Relaxed structures from a DFT study of these cases:
- a Si dangling bond (backed by two Si and one O) near the interface of HfO2/SiO2 on Si(001)
- a Si dangling bond (backed by two Si and one O) with added F near the interface of HfO2/SiO2 on Si(001)

They can include metastable forms and reference structures, such as a clean host or a free molecule. Learned potentials proposed many of the starting structures, and made any amorphous part.

A periodic cell (FH4Hf33O130Si122, charge -1), relaxed in r2SCAN:
290
Lattice="10.8885 0 0 0 10.8885 0 1.0762 -0.3654 37.9438" pbc="T T T"
O 2.858 2.737 0.094
O 8.325 8.119 0.148
Si 9.466 9.278 0.247
Si 4.036 3.864 0.269
Si 1.598 1.741 0.403
Si 2.01 7.054 0.36
Si 4.105 9.39 0.386
Si 7.517 1.807 0.549
Si 7.205 6.984 0.477
Si 9.187 3.586 0.576
Si 0.253 8.159 1.521
Si 2.832 0.052 1.586
Si 5.679 2.79 1.625
Si 8.489 0.031 1.697
Si 3.028 5.47 1.702
Si 5.638 8.212 1.718
Si 0.105 2.776 1.833
Si 8.315 5.394 1.765
Si 4.274 1.385 2.943
Si 9.79 6.804 2.966
Si 1.538 9.54 2.987
Si 7.043 9.581 3.029
Si 6.93 4.117 3.131
Si 1.566 4.161 3.056
Si 4.349 6.815 3.102
Si 9.787 1.308 3.182
Si 8.417 8.171 4.345
Si 5.636 0.047 4.355
Si 2.938 2.738 4.354
Si 8.349 2.721 4.431
Si 0.21 5.499 4.413
Si 2.921 8.197 4.379
Si 0.262 -0.04 4.483
Si 5.649 5.48 4.504
Si 4.285 9.587 5.743
Si 1.611 1.385 5.776
Si 6.982 1.371 5.775
Si 4.237 4.091 5.783
Si 9.741 4.106 5.77
Si 1.542 6.861 5.763
Si 7.063 6.868 5.787
Si 9.737 9.509 5.779
Si 8.376 0.013 7.104
Si 0.215 2.731 7.125
Si 5.642 2.734 7.135
Si 2.846 5.474 7.114
Si 5.675 8.277 7.115
Si 2.945 0.031 7.157
Si 8.402 5.458 7.16
Si 0.205 8.181 7.159
F 5.545 5.599 7.307
Si 4.409 6.711 8.394
Si 4.324 1.382 8.518
Si 9.741 1.352 8.473
Si 1.545 4.117 8.494
Si 7.015 4.077 8.529
Si 9.755 6.813 8.531
Si 1.602 9.509 8.507
Si 7.041 9.582 8.504
Si 11.082 -0.032 9.823
Si 2.967 2.795 9.834
Si 3.018 8.12 9.798
Si 5.697 0.033 9.881
Si 8.373 2.69 9.853
Si 5.672 5.431 9.949
Si 11.104 5.453 9.896
Si 8.368 8.18 9.874
Si 1.578 1.381 11.073
Si 9.695 4.083 11.201
Si 1.613 6.837 11.205
Si 4.348 9.518 11.182
Si 7.042 1.359 11.296
Si 4.321 4.094 11.314
Si 7.011 6.824 11.261
Si 9.717 9.534 11.267
Si 2.985 0.082 12.402
Si 11.078 2.659 12.436
Si 2.963 5.518 12.617
Si 8.366 5.465 12.595
Si 5.686 8.196 12.643
Si 11.126 8.17 12.579
Si 8.34 -0.042 12.705
Si 5.689 2.717 12.68
Si 1.538 4.039 13.729
Si 1.68 9.609 13.753
Si 4.292 1.3 13.948
Si 9.799 1.328 13.933
Si 7.026 4.123 14.038
Si 9.758 6.817 13.955
Si 4.263 6.918 14.054
Si 7.009 9.487 14.174
Si 2.635 2.51 15.074
Si 10.952 5.178 15.095
Si 0.57 0.187 15.172
Si 8.742 2.974 15.195
Si 3.287 8.768 15.231
Si 5.862 5.768 15.315
Si 5.1 10.394 15.266
Si 8.246 7.845 15.467
O 1.58 1.389 15.642
O 9.854 4.084 15.716
O 7.069 6.762 15.796
H 0.86 5.792 16.183
O 3.068 3.33 16.419
O 8.181 2.195 16.528
O 11.203 10.249 16.579
H 5.361 -0.061 16.671
O 5.118 5.404 16.727
O 2.493 8.643 16.705
O 8.912 8.107 16.966
Si 1.287 9.359 17.541
O 6.474 3.549 17.932
Si 7.862 2.721 18.017
Si 2.596 3.385 17.96
O 10.031 5.918 18.005
O 1.07 3.974 18.095
Si 5.31 4.654 18.128
Si 9.789 7.511 18.197
O 11.226 8.251 18.249
O 9.223 3.475 18.53
O 2.689 1.904 18.584
Si 10.503 4.498 18.647
O 3.825 4.219 18.653
O 1.967 10.259 18.71
O 7.461 1.499 18.976
O 5.939 5.587 19.302
Si 2.071 0.764 19.524
O 9.005 7.744 19.637
O 0.569 1.288 19.894
O 6.672 10.075 19.991
O 10.729 4.754 20.224
Si 7.538 0.55 20.26
O 9.132 0.257 20.458
Si 6.382 5.193 20.809
O 2.931 0.589 20.882
Si 10.396 1.04 21.058
O 7.827 4.541 21.093
Si 9.197 7.995 21.227
Hf 5.999 8.802 21.311
O 5.282 4.159 21.444
O 6.376 6.664 21.519
O 10.36 8.962 21.602
O 7.077 1.217 21.651
O 3.25 5.765 21.666
Hf 9.72 4.472 21.822
O 10.033 2.423 21.906
O 4.146 8.239 21.889
O 9.325 6.587 22.087
O 7.854 8.571 22.059
O 2.844 3.151 22.173
Si 3.885 4.371 22.193
O 1.547 7.703 22.155
O 11.056 0.29 22.339
Si 3.01 7.191 22.372
O 5.395 10.28 22.577
Hf 3.143 1.041 22.788
O 11.289 4.821 23.149
Hf 0.692 9.242 23.128
Hf 7.581 6.639 23.332
O 2.585 9.961 23.293
Hf 6.576 0.855 23.534
O 4.901 1.964 23.582
O 1.59 1.82 23.742
O 6.467 5.012 23.82
O 3.837 4.607 23.852
Hf 10.434 1.547 23.957
O 8.407 1.987 24.008
O 8.857 4.871 23.957
O 3.343 7.212 24.048
O 5.878 7.62 24.044
Hf 4.438 9.198 24.124
Hf 1.843 3.835 24.175
Hf 10.427 6.04 24.732
O 11.46 7.836 24.663
O 10.629 10.607 24.732
O 8.726 7.46 24.788
O 6.219 10.152 24.892
Hf 7.502 3.613 25.011
Hf 5.038 5.929 24.984
O 3.716 0.343 25.058
O 10.996 3.079 25.259
O 6.578 1.677 25.546
O 1.376 5.487 25.468
Hf 4.539 2.204 25.719
O 2.715 3.017 25.901
O 5.586 4.017 25.93
Hf 2.155 7.323 26.009
O 3.714 8.779 26.029
O 6.697 6.278 26.322
O 3.757 6.028 26.505
O 8.598 9.776 26.522
O 9.787 6.002 26.607
Hf 6.814 -0.237 26.756
O 1.452 0.78 26.843
Hf 8.295 7.592 26.782
Hf 10.518 10.425 26.788
O 7.994 3.764 26.903
O 1.278 9.126 26.866
Hf 3.017 10.479 26.902
O 9.92 1.457 27.031
Hf 0.936 2.719 27.158
O 4.689 0.895 27.35
O 6.487 8.824 27.552
Hf 6.507 4.921 27.89
O 9.97 7.953 28.015
O 1.947 6.913 28.068
O 7.263 1.14 28.189
O 10.387 3.92 28.197
O 2.236 3.799 28.315
Hf 8.874 2.501 28.376
O 4.901 3.676 28.451
Hf 3.377 5.476 28.492
O 8.02 6.18 28.545
Hf 9.952 5.86 28.749
O 5.222 6.395 28.844
O 2.768 9.731 28.864
O 10.616 10.34 28.869
Hf 0.831 8.518 28.975
Hf 5.594 1.886 29.203
O 0.921 1.873 29.337
O 7.297 3.477 29.398
Hf 5.756 8.337 29.384
O 5.407 10.498 29.659
O 3.721 1.516 29.886
O 11.069 6.94 30.103
Hf 2.35 2.978 30.197
O 9.278 1.89 30.266
O 2.902 5.117 30.374
O 7.373 8.21 30.357
Hf 3.603 10.374 30.52
Hf 10.896 0.496 30.581
O 9.533 4.677 30.726
O 4.396 8.48 30.879
O 0.913 9.367 30.879
O 5.842 2.514 31.228
Hf 7.923 3.255 31.393
O 1.937 0.864 31.593
O 1.045 3.694 31.643
Si 10.568 4.512 31.949
Si 7.704 8.407 31.928
O 3.492 3.384 32.063
O 7.061 4.938 32.057
Hf 11.16 7.875 32.14
O 2.388 7.217 32.246
O 9.166 7.844 32.181
O 9.872 0.099 32.265
O 7.457 9.955 32.297
Si 4.823 2.603 32.506
Hf 2.507 5.19 32.459
O 7.796 1.707 32.605
O 11.228 5.821 32.612
O 6.492 7.595 32.743
O 3.197 9.842 32.687
Si 8.398 0.251 32.913
O 4.252 1.114 32.858
O 4.715 5.949 32.931
Si 2.735 0.48 32.986
O 9.741 3.602 33.045
Hf 4.046 7.957 32.956
Si 6.366 5.942 33.083
O 5.436 3.318 33.834
O 11.181 8.735 33.916
O 1.912 0.782 34.301
O 2.43 5.208 34.411
O 8.247 0.072 34.531
O 7.178 5.839 34.489
Si 9.968 3.445 34.715
O 3.4 7.623 34.801
O 11.496 2.888 35.035
O 8.768 2.517 35.225
O 9.244 7.476 35.21
O 3.474 2.545 35.293
O 9.626 4.923 35.256
Si 1.944 1.963 35.431
Si 5.102 2.804 35.369
Si 2.426 6.46 35.438
Si 10.738 8.151 35.353
O 6.185 1.571 35.503
Si 8.474 6.07 35.462
Si 7.798 1.246 35.551
O 11.804 6.985 35.696
O 5.43 3.818 36.596
O 10.801 9.235 36.584
O 1.854 1.278 36.89
O 2.85 5.893 36.893
O 8.158 0.786 37.041
O 7.852 6.008 36.954
H 5.82 9.596 37.111
H 10.746 3.626 37.182
O 4.113 7.877 37.841

A periodic cell (FH4Hf33O130Si122, net moment 1 μB), relaxed in r2SCAN:
290
Lattice="10.8885 0 0 0 10.8885 0 1.0762 -0.3654 37.9438" pbc="T T T"
O 2.88 2.753 0.117
O 8.352 8.136 0.177
Si 9.493 9.296 0.234
Si 4.055 3.885 0.258
Si 2.057 7.08 0.34
Si 1.618 1.756 0.401
Si 4.151 9.416 0.395
Si 7.54 1.828 0.544
Si 7.234 6.995 0.477
Si 9.214 3.603 0.585
Si 0.3 8.182 1.489
Si 2.862 0.075 1.59
Si 5.707 2.829 1.619
Si 8.519 0.052 1.686
Si 3.053 5.487 1.703
Si 5.671 8.223 1.728
Si 0.132 2.79 1.841
Si 8.344 5.411 1.777
Si 4.301 1.432 2.934
Si 9.867 6.812 2.93
Si 1.565 9.553 2.978
Si 7.076 9.606 3.019
Si 6.95 4.141 3.146
Si 1.589 4.181 3.064
Si 4.372 6.829 3.105
Si 9.81 1.322 3.181
Si 5.666 0.088 4.327
Si 8.515 8.209 4.27
Si 8.37 2.737 4.423
Si 2.962 2.767 4.365
Si 0.239 5.511 4.429
Si 2.938 8.201 4.368
Si 0.296 -0.024 4.473
Si 5.671 5.51 4.526
Si 7.206 6.87 5.674
Si 4.29 9.629 5.686
Si 1.635 1.394 5.783
Si 7.003 1.394 5.768
Si 4.276 4.11 5.804
Si 9.746 4.112 5.773
Si 1.588 6.861 5.783
Si 9.777 9.524 5.774
Si 6.003 8.514 6.805
Si 8.413 0.043 7.08
Si 0.204 2.716 7.118
Si 5.646 2.741 7.133
Si 2.821 5.389 7.127
Si 2.966 0.029 7.153
Si 8.399 5.473 7.15
Si 0.216 8.169 7.155
F 5.146 7.288 7.75
Si 4.32 1.388 8.52
Si 9.732 1.375 8.473
Si 1.513 4.064 8.513
Si 6.996 4.098 8.492
Si 9.749 6.816 8.531
Si 1.577 9.535 8.491
Si 7.108 9.632 8.507
Si 3.975 6.474 8.815
Si 11.049 -0.031 9.821
Si 8.343 2.711 9.836
Si 2.942 2.761 9.846
Si 5.691 0.025 9.86
Si 11.081 5.437 9.888
Si 2.889 8.199 9.914
Si 8.355 8.169 9.866
Si 5.636 5.326 9.97
Si 1.552 1.355 11.083
Si 9.668 4.077 11.2
Si 6.968 6.807 11.225
Si 4.361 9.527 11.205
Si 7.024 1.354 11.286
Si 1.547 6.805 11.255
Si 9.691 9.523 11.267
Si 4.29 4.02 11.352
Si 2.964 0.066 12.412
Si 11.049 2.642 12.432
Si 2.948 5.494 12.617
Si 8.322 5.452 12.578
Si 5.668 8.167 12.644
Si 11.073 8.164 12.606
Si 8.319 -0.049 12.693
Si 5.675 2.672 12.709
Si 1.512 4.023 13.722
Si 1.659 9.59 13.757
Si 9.774 1.311 13.931
Si 4.267 1.272 13.971
Si 7.004 4.108 14.043
Si 9.708 6.798 13.953
Si 4.236 6.899 14.055
Si 6.991 9.47 14.163
Si 2.609 2.502 15.08
Si 10.926 5.167 15.086
Si 0.547 0.171 15.173
Si 8.721 2.955 15.197
Si 3.261 8.746 15.236
Si 5.833 5.752 15.322
Si 5.079 10.362 15.27
Si 8.221 7.833 15.475
O 1.546 1.382 15.629
O 9.838 4.065 15.697
O 7.03 6.763 15.786
H 0.833 5.798 16.163
O 3.04 3.329 16.412
O 8.164 2.175 16.523
O 11.184 10.228 16.57
H 5.36 -0.104 16.673
O 5.084 5.397 16.726
O 2.469 8.623 16.702
O 8.891 8.095 16.961
Si 1.267 9.345 17.547
O 6.46 3.548 17.891
Si 7.843 2.713 18.015
Si 2.574 3.377 17.961
O 10.009 5.907 17.987
O 1.05 3.971 18.083
Si 5.294 4.643 18.13
Si 9.767 7.497 18.201
O 11.205 8.236 18.241
O 9.207 3.466 18.511
O 2.667 1.888 18.562
O 3.809 4.202 18.648
Si 10.483 4.492 18.647
O 1.951 10.251 18.701
O 7.425 1.502 18.975
O 5.931 5.572 19.296
Si 2.057 0.757 19.524
O 8.984 7.734 19.632
O 11.446 1.282 19.889
O 6.657 10.071 19.986
O 10.711 4.753 20.217
Si 7.522 0.546 20.258
O 9.119 0.261 20.434
Si 6.377 5.191 20.808
O 2.923 0.585 20.874
Si 10.379 1.038 21.053
O 7.821 4.535 21.08
Si 9.188 7.994 21.224
Hf 5.989 8.803 21.318
O 5.276 4.158 21.44
O 6.374 6.665 21.509
O 10.36 8.957 21.578
O 7.072 1.211 21.651
O 3.245 5.762 21.662
Hf 9.709 4.47 21.827
O 10.021 2.423 21.896
O 4.135 8.237 21.877
O 9.315 6.586 22.081
O 7.85 8.575 22.057
O 2.841 3.147 22.168
Si 3.88 4.37 22.193
O 1.538 7.699 22.15
O 11.031 0.285 22.335
Si 3.003 7.189 22.368
O 5.38 10.285 22.577
Hf 3.14 1.039 22.786
O 11.283 4.819 23.143
Hf 0.682 9.239 23.12
Hf 7.575 6.643 23.332
O 2.573 9.96 23.286
Hf 6.57 0.855 23.537
O 4.895 1.966 23.581
O 1.581 1.817 23.731
O 3.831 4.606 23.85
O 6.461 5.015 23.817
O 8.851 4.871 23.95
Hf 10.426 1.545 23.956
O 8.4 1.989 24.005
O 3.337 7.213 24.043
O 5.87 7.624 24.034
Hf 4.427 9.201 24.125
Hf 1.836 3.832 24.171
Hf 10.422 6.039 24.73
O 11.453 7.835 24.657
O 10.626 10.607 24.732
O 8.722 7.461 24.784
O 6.211 10.153 24.892
Hf 7.495 3.614 25.009
Hf 5.031 5.931 24.98
O 3.708 0.342 25.052
O 10.991 3.079 25.256
O 6.573 1.678 25.545
O 1.371 5.486 25.463
Hf 4.533 2.207 25.716
O 2.708 3.016 25.897
O 5.579 4.018 25.928
Hf 2.147 7.323 26.005
O 3.707 8.778 26.027
O 6.692 6.28 26.318
O 3.751 6.03 26.503
O 8.594 9.779 26.518
O 9.782 6.003 26.605
Hf 6.81 -0.236 26.755
O 1.447 0.782 26.845
Hf 8.291 7.595 26.779
Hf 10.513 10.427 26.786
O 7.989 3.765 26.901
O 1.273 9.127 26.863
Hf 3.012 10.481 26.898
O 9.916 1.46 27.03
Hf 0.932 2.722 27.154
O 4.682 0.898 27.347
O 6.487 8.823 27.551
Hf 6.503 4.924 27.888
O 9.967 7.955 28.012
O 1.937 6.91 28.065
O 7.259 1.142 28.188
O 10.383 3.922 28.197
O 2.234 3.8 28.315
Hf 8.869 2.504 28.373
O 4.898 3.677 28.452
Hf 3.373 5.48 28.488
O 8.017 6.182 28.543
Hf 9.949 5.864 28.744
O 5.219 6.398 28.843
O 2.766 9.728 28.859
O 10.613 10.343 28.87
Hf 0.829 8.522 28.97
Hf 5.591 1.888 29.2
O 0.92 1.876 29.342
O 7.294 3.481 29.398
Hf 5.762 8.338 29.384
O 5.402 10.494 29.653
O 3.722 1.515 29.892
O 11.062 6.948 30.106
Hf 2.351 2.98 30.196
O 9.273 1.891 30.267
O 2.899 5.123 30.375
O 7.378 8.219 30.363
Hf 3.597 10.371 30.513
Hf 10.894 0.5 30.58
O 9.534 4.676 30.733
O 4.398 8.48 30.879
O 0.922 9.373 30.877
O 5.848 2.511 31.23
Hf 7.924 3.256 31.388
O 1.938 0.871 31.601
O 1.051 3.698 31.649
Si 7.709 8.418 31.932
Si 10.573 4.516 31.951
O 3.5 3.392 32.063
O 7.071 4.94 32.069
Hf 11.164 7.878 32.129
O 2.394 7.221 32.247
O 9.171 7.858 32.194
O 9.877 0.104 32.272
O 7.458 9.965 32.308
Si 4.828 2.608 32.505
Hf 2.511 5.195 32.454
O 7.805 1.72 32.623
O 11.233 5.826 32.614
O 6.499 7.602 32.748
O 3.205 9.848 32.688
Si 8.404 0.26 32.917
O 4.255 1.126 32.879
O 4.724 5.955 32.941
Hf 4.055 7.964 32.946
Si 2.741 0.485 32.987
O 9.756 3.606 33.057
Si 6.374 5.949 33.087
O 5.443 3.325 33.834
O 11.204 8.73 33.917
O 1.925 0.788 34.312
O 2.433 5.216 34.415
O 8.258 0.082 34.541
O 7.189 5.851 34.5
Si 9.981 3.454 34.718
O 3.411 7.639 34.802
O 11.506 2.895 35.058
O 8.784 2.529 35.247
O 9.263 7.483 35.228
O 3.485 2.557 35.315
O 9.641 4.93 35.272
Si 10.76 8.155 35.349
Si 1.956 1.971 35.433
Si 5.112 2.815 35.364
Si 2.444 6.473 35.43
O 6.196 1.588 35.52
Si 8.489 6.077 35.462
Si 7.81 1.26 35.551
O 11.826 6.999 35.731
O 5.441 3.835 36.595
O 10.813 9.251 36.579
O 1.87 1.289 36.902
O 2.894 5.911 36.889
O 7.875 6.019 36.965
O 8.165 0.803 37.051
H 5.886 9.635 37.14
H 10.78 3.67 37.203
O 4.17 7.899 37.843

A periodic cell (FH4Hf33O130Si122, charge +1), relaxed in r2SCAN:
290
Lattice="10.8885 0 0 0 10.8885 0 1.0762 -0.3654 37.9438" pbc="T T T"
O 2.843 2.709 0.147
O 8.313 8.1 0.2
Si 9.457 9.255 0.234
Si 4.025 3.833 0.259
Si 1.992 7.012 0.334
Si 1.574 1.713 0.38
Si 4.095 9.351 0.358
Si 7.503 1.783 0.531
Si 7.184 6.962 0.462
Si 9.165 3.565 0.567
Si 2.81 0.006 1.542
Si 0.238 8.125 1.51
Si 5.667 2.761 1.625
Si 8.477 0.008 1.686
Si 3.02 5.441 1.69
Si 5.626 8.192 1.716
Si 0.078 2.744 1.816
Si 8.275 5.364 1.759
Si 4.271 1.306 2.893
Si 9.751 6.777 2.946
Si 1.544 4.131 3.02
Si 1.528 9.509 2.966
Si 7.032 9.562 3.027
Si 6.907 4.091 3.142
Si 4.334 6.791 3.09
Si 9.769 1.283 3.171
Si 2.892 2.634 4.255
Si 5.627 0.016 4.365
Si 8.332 2.696 4.419
Si 0.167 5.455 4.375
Si 8.393 8.148 4.351
Si 2.925 8.179 4.36
Si 5.616 5.464 4.517
Si 0.244 10.811 4.459
Si 4.22 3.949 5.648
Si 1.492 6.86 5.695
Si 1.592 1.342 5.756
Si 6.97 1.368 5.776
Si 9.712 4.079 5.758
Si 7.047 6.826 5.806
Si 4.284 9.544 5.761
Si 9.728 9.488 5.781
Si 2.605 5.158 6.803
Si 2.958 0.03 7.149
Si 8.39 0.027 7.1
Si 5.619 2.747 7.13
Si 11.067 2.687 7.099
Si 5.765 8.301 7.141
Si 8.4 5.458 7.158
Si 0.206 8.162 7.165
F 3.839 5.982 7.741
Si 4.322 1.388 8.521
Si 9.719 1.365 8.483
Si 1.488 4.048 8.495
Si 6.996 4.114 8.493
Si 9.747 6.819 8.54
Si 1.584 9.543 8.488
Si 7.102 9.619 8.533
Si 4.63 7.125 8.806
Si 11.086 0.003 9.837
Si 2.987 2.813 9.831
Si 5.722 0.065 9.881
Si 8.356 2.736 9.851
Si 11.108 5.465 9.884
Si 8.414 8.213 9.901
Si 2.949 8.263 9.934
Si 5.786 5.486 9.997
Si 1.597 1.411 11.082
Si 9.704 4.106 11.208
Si 1.609 6.824 11.239
Si 7.051 1.393 11.308
Si 4.339 4.145 11.296
Si 7.101 6.872 11.329
Si 4.402 9.597 11.253
Si 9.748 9.567 11.294
Si 3.001 0.141 12.442
Si 11.084 2.676 12.441
Si 2.99 5.54 12.639
Si 11.146 8.194 12.604
Si 8.355 -0.01 12.717
Si 5.706 2.764 12.683
Si 8.422 5.485 12.652
Si 5.718 8.221 12.68
Si 1.548 4.058 13.727
Si 1.707 9.634 13.761
Si 9.815 1.35 13.945
Si 4.316 1.353 13.976
Si 9.801 6.847 14.002
Si 7.046 4.147 14.064
Si 4.282 6.95 14.076
Si 7.035 9.522 14.2
Si 2.642 2.545 15.096
Si 10.989 5.196 15.13
Si 0.581 0.199 15.184
Si 8.759 2.983 15.223
Si 5.873 5.79 15.341
Si 3.305 8.803 15.254
Si 5.123 10.435 15.286
Si 8.271 7.878 15.499
O 1.595 1.403 15.621
O 9.878 4.099 15.7
O 7.086 6.794 15.772
H 0.92 5.786 16.209
O 3.047 3.377 16.424
O 8.204 2.193 16.535
O 11.212 10.253 16.57
H 5.393 -0.016 16.684
O 5.117 5.445 16.736
O 2.501 8.665 16.701
O 8.925 8.135 16.981
Si 1.295 9.376 17.561
O 6.476 3.571 17.855
Si 7.858 2.738 18.029
Si 2.59 3.41 17.983
O 10.038 5.935 17.98
O 1.065 3.998 18.099
Si 5.321 4.668 18.137
Si 9.798 7.522 18.222
O 11.239 8.26 18.243
O 9.219 3.502 18.512
O 2.688 1.919 18.567
O 3.833 4.237 18.648
Si 10.498 4.523 18.668
O 1.98 10.287 18.699
O 7.425 1.535 18.986
O 5.969 5.583 19.298
Si 2.08 0.788 19.538
O 9.007 7.75 19.64
O 0.576 1.305 19.89
O 6.67 10.088 19.982
O 10.718 4.789 20.231
Si 7.534 0.561 20.263
O 9.136 0.286 20.414
Si 6.39 5.205 20.822
O 2.947 0.605 20.878
Si 10.393 1.056 21.052
O 7.831 4.543 21.087
Si 9.196 8.011 21.238
Hf 5.996 8.824 21.323
O 5.28 4.174 21.436
O 6.385 6.682 21.512
O 10.368 8.976 21.578
O 7.09 1.217 21.659
O 3.249 5.773 21.659
Hf 9.714 4.484 21.845
O 10.031 2.44 21.893
O 4.144 8.246 21.871
O 9.32 6.602 22.089
O 1.546 7.714 22.144
O 7.857 8.595 22.061
O 2.849 3.157 22.168
Si 3.884 4.382 22.193
O 11.04 0.299 22.332
Si 3.01 7.202 22.365
O 5.383 10.3 22.58
Hf 3.151 1.052 22.799
O 11.292 4.834 23.148
Hf 0.691 9.25 23.122
Hf 7.579 6.659 23.341
O 2.581 9.972 23.285
Hf 6.577 0.864 23.547
O 4.904 1.979 23.589
O 1.586 1.829 23.734
O 3.835 4.619 23.849
O 6.467 5.028 23.816
O 8.857 4.881 23.949
Hf 10.431 1.554 23.956
O 8.406 2.001 24.006
O 3.342 7.226 24.041
O 5.874 7.636 24.037
Hf 4.431 9.211 24.128
Hf 1.843 3.843 24.175
Hf 10.426 6.048 24.737
O 11.459 7.842 24.655
O 10.628 10.614 24.727
O 8.728 7.469 24.792
O 6.214 10.16 24.893
Hf 7.498 3.623 25.011
Hf 5.035 5.941 24.98
O 3.711 0.352 25.053
O 10.992 3.089 25.255
O 1.375 5.493 25.47
O 6.579 1.684 25.551
Hf 4.539 2.215 25.726
O 2.712 3.023 25.898
O 5.583 4.027 25.924
Hf 2.151 7.331 26.006
O 3.709 8.787 26.029
O 6.694 6.283 26.319
O 3.754 6.037 26.504
O 8.595 9.779 26.522
O 9.782 6.002 26.609
Hf 6.812 -0.239 26.759
O 1.446 0.787 26.843
Hf 8.289 7.597 26.786
Hf 10.513 10.432 26.782
O 7.988 3.767 26.905
O 1.271 9.13 26.863
Hf 3.011 10.487 26.901
O 9.914 1.464 27.025
Hf 0.926 2.725 27.15
O 4.683 0.897 27.351
O 6.489 8.82 27.555
Hf 6.498 4.923 27.886
O 9.963 7.95 28.021
O 1.935 6.911 28.066
O 7.257 1.136 28.193
O 10.379 3.919 28.202
O 2.229 3.796 28.314
Hf 8.865 2.502 28.372
O 4.893 3.668 28.44
Hf 3.366 5.477 28.482
O 8.011 6.177 28.547
Hf 9.943 5.86 28.745
O 5.211 6.391 28.844
O 2.759 9.726 28.859
O 10.608 10.341 28.866
Hf 0.823 8.518 28.968
Hf 5.585 1.884 29.195
O 0.909 1.872 29.342
O 7.283 3.473 29.398
Hf 5.752 8.331 29.382
O 5.394 10.484 29.652
O 3.716 1.51 29.893
O 11.057 6.942 30.111
Hf 2.342 2.971 30.191
O 9.262 1.885 30.27
O 2.893 5.117 30.372
O 7.366 8.204 30.363
Hf 3.592 10.365 30.511
Hf 10.884 0.494 30.575
O 9.518 4.668 30.737
O 4.39 8.472 30.887
O 0.908 9.367 30.878
O 5.838 2.499 31.233
Hf 7.912 3.245 31.383
O 1.929 0.861 31.596
O 1.039 3.693 31.645
Si 7.692 8.408 31.93
Si 10.56 4.508 31.951
O 3.486 3.383 32.062
O 7.053 4.928 32.066
Hf 11.144 7.87 32.12
O 9.153 7.848 32.202
O 9.865 0.09 32.268
O 2.375 7.216 32.251
O 7.44 9.956 32.301
Hf 2.496 5.188 32.438
Si 4.813 2.598 32.5
O 7.795 1.712 32.631
O 11.216 5.819 32.617
O 3.193 9.839 32.697
O 6.482 7.592 32.75
Si 8.392 0.247 32.906
O 4.24 1.12 32.888
O 4.703 5.944 32.933
Hf 4.036 7.955 32.945
Si 2.727 0.476 32.981
O 9.744 3.595 33.059
Si 6.352 5.94 33.075
O 5.421 3.315 33.838
O 11.184 8.715 33.922
O 1.9 0.78 34.301
O 2.409 5.184 34.407
O 8.247 0.059 34.534
O 7.161 5.833 34.494
Si 9.958 3.438 34.713
O 3.394 7.605 34.814
O 11.483 2.886 35.069
O 9.237 7.464 35.239
O 3.465 2.535 35.333
O 8.77 2.508 35.26
O 9.611 4.909 35.281
Si 10.738 8.129 35.342
Si 1.931 1.959 35.42
Si 5.092 2.789 35.355
Si 8.46 6.058 35.449
Si 2.416 6.439 35.418
Si 7.791 1.236 35.535
O 6.177 1.563 35.515
O 11.802 6.975 35.734
O 5.419 3.791 36.61
O 10.785 9.215 36.592
O 1.833 1.264 36.889
O 2.834 5.85 36.886
O 8.128 0.766 37.043
O 7.832 5.998 36.954
H 5.83 9.552 37.097
H 10.738 3.643 37.195
O 4.106 7.83 37.849
